Relaxed surfaces of YPt6O8 (Pm-3)

Miller indices refer to the conventional cell with roughly a = 5.7 Å. A slab's termination, or an adsorbate's site, needn't be the most stable one. Unless it was free, the lattice is the bulk crystal's, which may come from another functional.

A (211) slab with S added as an adsorbate (32 O, 24 Pt, 1 S and 4 Y atoms), relaxed in r2SCAN with the first 30 atoms held:
61
Lattice="8.1212 0 0 0 9.9464 0 0 0 24.7842" pbc="T T F"
O 6.038 7.364 6.498
O 2.05 2.532 6.678
Pt 3.235 4.037 7.246
Pt 5.114 8.845 7.166
Y 0.064 3.257 7.543
O 4.107 5.787 7.499
O 0.074 0.967 7.645
O 0.008 5.566 7.584
Pt 6.103 5.787 7.607
O 4.133 0.69 7.731
Pt 2.081 0.855 7.749
Pt 5.217 2.392 8.074
Pt 3.074 7.321 8.209
O 6.225 4.031 8.647
O 1.917 4.076 8.794
O 2.152 9.07 8.85
O 6.008 9.172 8.935
Pt 7.139 0.856 9.336
Pt 1.035 5.808 9.3
O 8.12 2.548 9.776
Y 4.036 0.047 9.953
O 0.02 7.397 10.022
Pt 6.116 7.423 9.976
O 4.007 2.372 10.126
Pt 2.024 2.491 10.076
O 4.119 7.599 10.071
Pt 7.107 4.128 10.483
Pt 0.982 9.11 10.504
O 2.074 0.763 11.141
O 5.978 0.823 11.084
O 1.983 5.835 11.17
O 6.217 5.815 11.189
Pt 5.072 2.494 11.777
Pt 3.101 7.433 11.783
O 0 4.326 12.205
O 8.079 9.005 12.222
O 4.059 9.147 12.243
Pt 2.038 4.111 12.279
Y 0.073 6.654 12.31
Pt 6.083 9.139 12.309
O 4.054 4.061 12.509
Pt 5.063 5.758 12.929
Pt 3.075 0.8 12.973
O 6.204 7.381 13.352
O 6.027 2.555 13.544
O 1.974 7.465 13.455
O 2.242 2.508 13.575
Pt 7.129 4.153 14.09
Pt 1.1 9.22 14.097
O 0.022 5.891 14.507
Pt 6.159 0.78 14.589
O 4.068 5.612 14.65
Pt 2.062 5.735 14.554
O 0.034 0.802 14.743
O 4.144 1.007 14.652
Y 4.065 3.316 14.782
Pt 0.856 2.572 15.122
Pt 7.154 7.683 15.098
O 2.093 4.072 15.649
O 6.214 9.164 15.733
S 6.999 3.186 16.182

A (211) slab with S added as an adsorbate (32 O, 24 Pt, 1 S and 4 Y atoms), relaxed in r2SCAN with the first 30 atoms held:
61
Lattice="8.1212 0 0 0 9.9464 0 0 0 24.7842" pbc="T T F"
O 6.038 7.364 6.498
O 2.05 2.532 6.678
Pt 3.235 4.037 7.246
Pt 5.114 8.845 7.166
Y 0.064 3.257 7.543
O 4.107 5.787 7.499
O 0.074 0.967 7.645
O 0.008 5.566 7.584
Pt 6.103 5.787 7.607
O 4.133 0.69 7.731
Pt 2.081 0.855 7.749
Pt 5.217 2.392 8.074
Pt 3.074 7.321 8.209
O 6.225 4.031 8.647
O 1.917 4.076 8.794
O 2.152 9.07 8.85
O 6.008 9.172 8.935
Pt 7.139 0.856 9.336
Pt 1.035 5.808 9.3
O 8.12 2.548 9.776
Y 4.036 0.047 9.953
O 0.02 7.397 10.022
Pt 6.116 7.423 9.976
O 4.007 2.372 10.126
Pt 2.024 2.491 10.076
O 4.119 7.599 10.071
Pt 7.107 4.128 10.483
Pt 0.982 9.11 10.504
O 2.074 0.763 11.141
O 5.978 0.823 11.084
O 6.189 5.807 11.196
O 1.967 5.864 11.157
Pt 5.057 2.488 11.808
Pt 3.081 7.449 11.769
Pt 2.029 4.14 12.23
O 0.044 4.278 12.165
O 8.093 9.035 12.221
Y 8.088 6.604 12.347
Pt 6.071 9.132 12.299
O 4.047 9.161 12.25
O 4.049 4.067 12.528
Pt 5.034 5.778 12.95
Pt 3.031 0.803 12.988
O 1.914 7.45 13.406
O 6.121 7.418 13.416
O 2.146 2.539 13.501
O 5.935 2.574 13.645
Pt 1.018 9.182 14.098
Pt 6.951 4.207 14.214
Pt 1.988 5.742 14.544
Pt 6.071 0.784 14.618
O 8.06 0.838 14.606
O 8.06 5.88 14.558
O 4.062 1.038 14.699
O 3.995 5.654 14.652
Y 3.998 3.365 14.751
Pt 0.822 2.565 15.022
Pt 7.241 7.691 15.219
O 1.999 4.061 15.628
O 6.131 9.152 15.703
S 1.124 8.16 16.142

A (111) slab with H added as an adsorbate (1 H, 24 O, 18 Pt and 3 Y atoms), relaxed in r2SCAN with the first 23 atoms held:
46
Lattice="8.1212 0 0 4.0606 7.0332 0 0 0 23.8148" pbc="T T F"
O 0 0 6.462
O 6.252 3.503 6.614
O 10.082 3.662 6.614
O 8.029 6.9 6.614
Pt 1.959 0.049 6.688
Pt 7.099 1.672 6.688
Pt 3.124 5.312 6.688
Y 8.121 4.689 7.156
Pt 5.024 0.576 8.165
Pt 2.048 2.394 8.165
O 8.173 2.527 8.176
Pt 5.11 4.062 8.165
O 6.223 5.725 8.176
O 9.968 5.815 8.176
O 4.061 2.344 8.282
O 8.121 4.689 9.668
O 2.128 1.213 9.868
O 6.007 1.236 9.868
Pt 7.133 2.933 9.856
O 4.047 4.584 9.868
Pt 10.136 4.711 9.856
Pt 7.095 6.422 9.856
Y 4.061 2.344 10.657
O 4.077 0.11 11.438
O 2.114 3.456 11.447
O 5.994 3.483 11.431
Pt 9.099 1.763 11.463
Pt 5.087 5.305 11.456
Pt 10.169 7.016 11.464
O 8.12 0.006 11.651
O 4.074 2.363 13.019
Pt 3.021 0.645 13.137
O 8.088 2.207 13.128
Pt 6.098 2.298 13.119
Pt 3.115 4.129 13.149
O 5.984 6.004 13.12
O 10.343 5.926 13.152
Y 8.151 0.065 14.144
Pt 6.206 4.639 14.587
Pt 9.07 6.446 14.627
O 6.175 1.06 14.686
O 1.921 1.178 14.723
Pt 9.266 3.045 14.743
O 4.208 4.857 14.664
O 8.164 4.706 14.847
H 10.123 3.49 15.936

A (111) slab with H added as an adsorbate (1 H, 24 O, 18 Pt and 3 Y atoms), relaxed in r2SCAN with the first 23 atoms held:
46
Lattice="8.1212 0 0 4.0606 7.0332 0 0 0 23.8148" pbc="T T F"
O 0 0 6.462
O 6.252 3.503 6.614
O 10.082 3.662 6.614
O 8.029 6.9 6.614
Pt 1.959 0.049 6.688
Pt 7.099 1.672 6.688
Pt 3.124 5.312 6.688
Y 8.121 4.689 7.156
Pt 5.024 0.576 8.165
Pt 2.048 2.394 8.165
O 8.173 2.527 8.176
Pt 5.11 4.062 8.165
O 6.223 5.725 8.176
O 9.968 5.815 8.176
O 4.061 2.344 8.282
O 8.121 4.689 9.668
O 2.128 1.213 9.868
O 6.007 1.236 9.868
Pt 7.133 2.933 9.856
O 4.047 4.584 9.868
Pt 10.136 4.711 9.856
Pt 7.095 6.422 9.856
Y 4.061 2.344 10.657
O 5.984 3.477 11.446
O 4.06 0.1 11.457
Pt 9.101 1.76 11.457
O 2.116 3.461 11.457
Pt 5.08 5.296 11.473
Pt 10.154 7.01 11.465
O 8.112 0.004 11.632
O 4.039 2.327 13.036
O 8.057 2.202 13.116
Pt 6.066 2.304 13.14
Pt 3.064 4.083 13.142
Pt 2.991 0.604 13.167
O 10.344 5.901 13.152
O 5.923 5.975 13.182
Y 8.126 0.116 14.052
O 6.168 1.059 14.711
O 1.872 1.176 14.739
Pt 9.209 3.034 14.731
Pt 6.304 4.581 14.721
Pt 9.082 6.442 14.674
O 4.182 4.748 14.771
O 8.208 4.702 14.935
H 3.813 4.285 15.534

A (111) slab with S added as an adsorbate (24 O, 18 Pt, 1 S and 3 Y atoms), relaxed in r2SCAN with the first 23 atoms held:
46
Lattice="8.1212 0 0 4.0606 7.0332 0 0 0 23.8148" pbc="T T F"
O 0 0 6.462
O 6.252 3.503 6.614
O 10.082 3.662 6.614
O 8.029 6.9 6.614
Pt 1.959 0.049 6.688
Pt 7.099 1.672 6.688
Pt 3.124 5.312 6.688
Y 8.121 4.689 7.156
Pt 5.024 0.576 8.165
Pt 2.048 2.394 8.165
O 8.173 2.527 8.176
Pt 5.11 4.062 8.165
O 6.223 5.725 8.176
O 9.968 5.815 8.176
O 4.061 2.344 8.282
O 8.121 4.689 9.668
O 2.128 1.213 9.868
O 6.007 1.236 9.868
Pt 7.133 2.933 9.856
O 4.047 4.584 9.868
Pt 10.136 4.711 9.856
Pt 7.095 6.422 9.856
Y 4.061 2.344 10.657
O 8.121 0.012 11.204
Pt 9.094 1.737 11.44
Pt 5.065 5.34 11.427
Pt 10.212 7.021 11.438
O 4.074 0.113 11.451
O 2.138 3.478 11.476
O 5.992 3.472 11.479
O 4.047 2.36 13.046
Pt 2.953 0.662 13.113
O 8.023 1.974 13.147
O 5.786 6.124 13.09
Pt 6.042 2.252 13.193
Pt 3.172 4.174 13.17
O 10.512 6.031 13.16
O 8.139 4.641 13.926
Pt 9.157 3.045 14.412
Pt 8.974 6.33 14.537
Y 4.053 7.021 14.532
Pt 6.255 4.609 14.556
O 1.866 1.256 14.693
O 6.084 0.995 14.79
O 4.212 4.811 14.804
S 7.298 6.057 16.055

A (111) slab with S added as an adsorbate (24 O, 18 Pt, 1 S and 3 Y atoms), relaxed in r2SCAN with the first 23 atoms held:
46
Lattice="8.1212 0 0 4.0606 7.0332 0 0 0 23.8148" pbc="T T F"
O 0 0 6.462
O 6.252 3.503 6.614
O 10.082 3.662 6.614
O 8.029 6.9 6.614
Pt 1.959 0.049 6.688
Pt 7.099 1.672 6.688
Pt 3.124 5.312 6.688
Y 8.121 4.689 7.156
Pt 5.024 0.576 8.165
Pt 2.048 2.394 8.165
O 8.173 2.527 8.176
Pt 5.11 4.062 8.165
O 6.223 5.725 8.176
O 9.968 5.815 8.176
O 4.061 2.344 8.282
O 8.121 4.689 9.668
O 2.128 1.213 9.868
O 6.007 1.236 9.868
Pt 7.133 2.933 9.856
O 4.047 4.584 9.868
Pt 10.136 4.711 9.856
Pt 7.095 6.422 9.856
Y 4.061 2.344 10.657
O 4.073 0.121 11.414
O 6.01 3.486 11.449
Pt 9.109 1.769 11.482
O 2.117 3.463 11.458
Pt 5.087 5.305 11.462
Pt 10.168 7.021 11.495
O 8.113 0.005 11.671
O 4.094 2.37 13.001
Pt 3.037 0.629 13.059
O 5.976 6.004 13.119
O 8.124 2.161 13.211
Pt 6.113 2.32 13.165
Pt 3.108 4.131 13.159
O 10.305 5.919 13.224
Y 12.131 7.006 14.095
O 6.142 1.062 14.718
Pt 6.159 4.57 14.675
O 4.164 4.818 14.718
Pt 8.915 6.514 14.707
O 2.092 1.128 14.796
Pt 9.279 3.099 14.77
O 8.12 4.663 14.914
S 3.13 0.269 15.975

A (111) slab (24 O, 18 Pt and 3 Y atoms), relaxed in r2SCAN with the first 23 atoms held:
45
Lattice="8.1212 0 0 4.0606 7.0332 0 0 0 23.8148" pbc="T T F"
O 0 0 6.462
O 6.252 3.503 6.614
O 10.082 3.662 6.614
O 8.029 6.9 6.614
Pt 1.959 0.049 6.688
Pt 7.099 1.672 6.688
Pt 3.124 5.312 6.688
Y 8.121 4.689 7.156
Pt 5.024 0.576 8.165
Pt 2.048 2.394 8.165
O 8.173 2.527 8.176
Pt 5.11 4.062 8.165
O 6.223 5.725 8.176
O 9.968 5.815 8.176
O 4.061 2.344 8.282
O 8.121 4.689 9.668
O 2.128 1.213 9.868
O 6.007 1.236 9.868
Pt 7.133 2.933 9.856
O 4.047 4.584 9.868
Pt 10.136 4.711 9.856
Pt 7.095 6.422 9.856
Y 4.061 2.344 10.657
O 4.074 0.105 11.446
O 2.115 3.452 11.446
O 5.993 3.476 11.446
Pt 9.109 1.756 11.459
Pt 5.087 5.299 11.459
Pt 10.167 7.011 11.459
O 0 0 11.648
O 4.061 2.344 13.031
Pt 3.011 0.627 13.149
O 8.069 2.165 13.137
Pt 6.073 2.294 13.149
Pt 3.098 4.112 13.149
O 10.333 5.905 13.137
O 5.962 5.996 13.137
Y 0 0 14.154
Pt 9.144 3.017 14.626
Pt 6.162 4.639 14.626
Pt 9.058 6.41 14.626
O 6.16 1.026 14.698
O 1.869 1.185 14.698
O 4.153 4.822 14.698
O 8.121 4.689 14.854
